Relaxed surfaces of Ti3Re2AuHg (Cmmm)

Miller indices refer to the conventional cell with roughly a = 4.5 Å, b = 22.5 Å, c = 4.5 Å. A slab's termination, or an adsorbate's site, needn't be the most stable one. Unless it was free, the lattice is the bulk crystal's, which may come from another functional.

A (010) slab with H added as an adsorbate (Au4HHg4Re8Ti12), relaxed in r2SCAN with the first 16 atoms held:
29
Lattice="4.51 4.5191 0 -4.51 4.5191 0 0 0 24.0794" pbc="T T F"
Hg -2.255 4.519 5.847
Hg 2.255 4.519 5.847
Au 0 2.26 6.202
Au 0 6.779 6.202
Ti 0 0 7.821
Ti -2.255 2.26 7.821
Ti 2.255 2.26 7.821
Ti 0 4.519 7.821
Re 0 2.26 9.242
Re -2.255 4.519 9.225
Re 2.255 4.519 9.225
Re 0 6.779 9.242
Ti 0 0 10.79
Ti -2.255 2.26 10.79
Ti 2.255 2.26 10.79
Ti 0 4.519 10.79
Re 0 6.779 12.334
Re 0 2.26 12.375
Re -2.256 4.52 12.356
Re 2.255 4.52 12.356
Ti -0.001 4.525 13.76
Ti -2.252 6.779 13.761
Ti 2.249 6.78 13.76
Ti -0.001 9.035 13.761
Au -0.003 2.262 15.403
Au -0.002 6.78 15.379
Hg -2.258 4.522 15.748
Hg 2.252 4.521 15.749
H -0.006 2.261 17.033

A (010) slab with H added as an adsorbate (Au4HHg4Re8Ti12), relaxed in r2SCAN with the first 16 atoms held:
29
Lattice="4.51 4.5191 0 -4.51 4.5191 0 0 0 24.0794" pbc="T T F"
Hg -2.255 4.519 5.847
Hg 2.255 4.519 5.847
Au 0 2.26 6.202
Au 0 6.779 6.202
Ti 0 0 7.821
Ti -2.255 2.26 7.821
Ti 2.255 2.26 7.821
Ti 0 4.519 7.821
Re 0 2.26 9.242
Re -2.255 4.519 9.225
Re 2.255 4.519 9.225
Re 0 6.779 9.242
Ti 0 0 10.79
Ti -2.255 2.26 10.79
Ti 2.255 2.26 10.79
Ti 0 4.519 10.79
Re -0.001 6.779 12.332
Re -0.002 2.259 12.352
Re -2.267 4.52 12.367
Re 2.265 4.517 12.357
Ti -2.239 6.773 13.74
Ti 2.235 6.756 13.734
Ti -0.005 4.521 13.751
Ti 0.005 9.006 13.816
Au -0.022 2.225 15.339
Au -0.015 6.695 15.391
Hg -2.065 4.357 15.74
Hg 2.094 4.403 15.743
H 0.288 0.588 15.964
